Relaxed structures from a DFT study of one Zn atom on free-standing graphene with a single C vacancy

They can include metastable forms and reference structures, such as a clean host or a free molecule. Learned potentials proposed many of the starting structures, and made any amorphous part.

A slab (C71Zn), relaxed in r2SCAN+rVV10:
72
Lattice="14.7285 0 0 -7.3642 12.7552 0 0 0 14" pbc="T T F"
C 7.363 0.003 6.079
C 7.363 1.422 6.121
C -0.002 8.492 6.128
C -0.001 9.912 6.088
C -1.223 10.624 6.104
C 1.22 10.624 6.106
C -1.216 12.042 6.096
C 1.214 12.042 6.097
C 4.937 0.002 6.197
C 9.789 0.002 6.2
C 4.925 1.417 6.231
C 9.801 1.417 6.235
C 6.141 2.134 6.169
C 8.585 2.134 6.171
C 6.14 3.552 6.21
C 8.586 3.552 6.212
C 4.911 4.259 6.244
C 7.363 4.265 6.226
C 9.815 4.259 6.248
C -0.001 5.656 6.244
C -1.227 6.367 6.219
C 1.224 6.367 6.218
C -1.227 7.784 6.164
C 1.224 7.784 6.164
C -2.452 8.496 6.194
C 2.449 8.496 6.195
C -2.448 9.912 6.194
C 2.445 9.912 6.196
C 3.693 2.121 6.339
C 11.032 2.121 6.344
C 3.688 3.545 6.287
C 11.038 3.545 6.292
C -0.001 4.234 6.335
C 2.459 4.249 6.315
C 12.267 4.248 6.318
C -2.458 5.665 6.259
C 2.456 5.665 6.256
C 4.912 5.679 6.269
C 7.363 5.685 6.292
C 9.814 5.679 6.27
C 3.682 6.379 6.255
C 6.139 6.398 6.318
C 8.587 6.398 6.318
C 11.044 6.379 6.257
C -3.682 7.797 6.259
C 3.679 7.797 6.26
C -3.657 10.621 6.348
C -1.237 3.536 6.387
C 1.234 3.536 6.386
C 6.137 7.817 6.415
C 8.588 7.817 6.414
C -4.905 8.511 6.369
C 4.902 8.51 6.37
C 3.654 10.621 6.352
C -3.625 12.039 6.373
C 3.622 12.039 6.377
C 2.497 1.405 6.536
C 12.228 1.405 6.542
C -0.001 1.453 6.51
C 1.236 2.11 6.507
C 13.49 2.109 6.509
C 7.363 8.543 6.534
C -4.891 9.923 6.472
C 4.887 9.922 6.476
C -4.799 12.739 6.694
C 4.797 12.739 6.7
C 7.363 9.952 6.79
C -6.082 10.636 6.81
C 6.079 10.636 6.814
C -5.883 11.998 7.163
C 5.88 11.997 7.169
Zn 0 0.077 7.921

A slab (C71Zn), relaxed in r2SCAN+rVV10:
72
Lattice="14.7285 0 0 -7.3642 12.7552 0 0 0 14" pbc="T T F"
C 2.454 5.681 6.091
C 4.91 5.666 6.12
C 1.221 6.385 6.099
C 3.68 6.376 6.078
C 1.216 7.798 6.085
C 3.669 7.785 6.1
C -0.014 8.509 6.122
C 2.443 8.501 6.106
C 7.362 -0.001 6.246
C 6.141 2.124 6.235
C 6.143 3.541 6.204
C 3.687 3.556 6.223
C 7.371 4.245 6.221
C 2.467 4.275 6.189
C 4.915 4.252 6.163
C -0.007 5.68 6.186
C 7.366 5.66 6.211
C -1.236 6.384 6.187
C 6.137 6.369 6.172
C 8.592 6.371 6.246
C -1.24 7.801 6.156
C 6.125 7.78 6.239
C -2.468 8.51 6.21
C 4.892 8.477 6.204
C -2.47 9.926 6.235
C -0.014 9.923 6.157
C 2.439 9.916 6.196
C -1.242 10.633 6.208
C 1.214 10.629 6.191
C -1.234 12.05 6.245
C 4.905 0.006 6.303
C 4.911 1.422 6.277
C 7.372 1.414 6.259
C 3.68 2.138 6.33
C 8.607 2.118 6.309
C 8.603 3.534 6.285
C 9.831 4.238 6.311
C 0.002 4.278 6.34
C -2.456 5.669 6.251
C 9.823 5.66 6.266
C 11.043 6.376 6.251
C -3.691 7.794 6.252
C 8.586 7.787 6.292
C 7.35 8.494 6.348
C 9.809 8.5 6.315
C -3.702 10.637 6.328
C 1.224 12.043 6.253
C 9.836 1.406 6.407
C 11.061 3.529 6.406
C 1.246 3.596 6.363
C -2.45 4.253 6.36
C -4.923 9.916 6.384
C 4.87 9.873 6.38
C 3.657 10.61 6.355
C -3.687 12.056 6.375
C 2.454 12.745 6.365
C 2.442 0.017 6.499
C 2.463 1.46 6.528
C 11.077 2.105 6.527
C -1.219 3.559 6.466
C 7.328 9.888 6.545
C 8.568 10.628 6.509
C -6.107 12.027 6.516
C 3.669 12.027 6.476
C 1.265 2.229 6.684
C 6.062 10.541 6.702
C 12.298 1.401 6.785
C -1.197 2.171 6.805
C 4.883 12.702 6.814
C 0.083 1.663 7.158
C 5.963 11.85 7.171
Zn -7.299 12.719 7.922
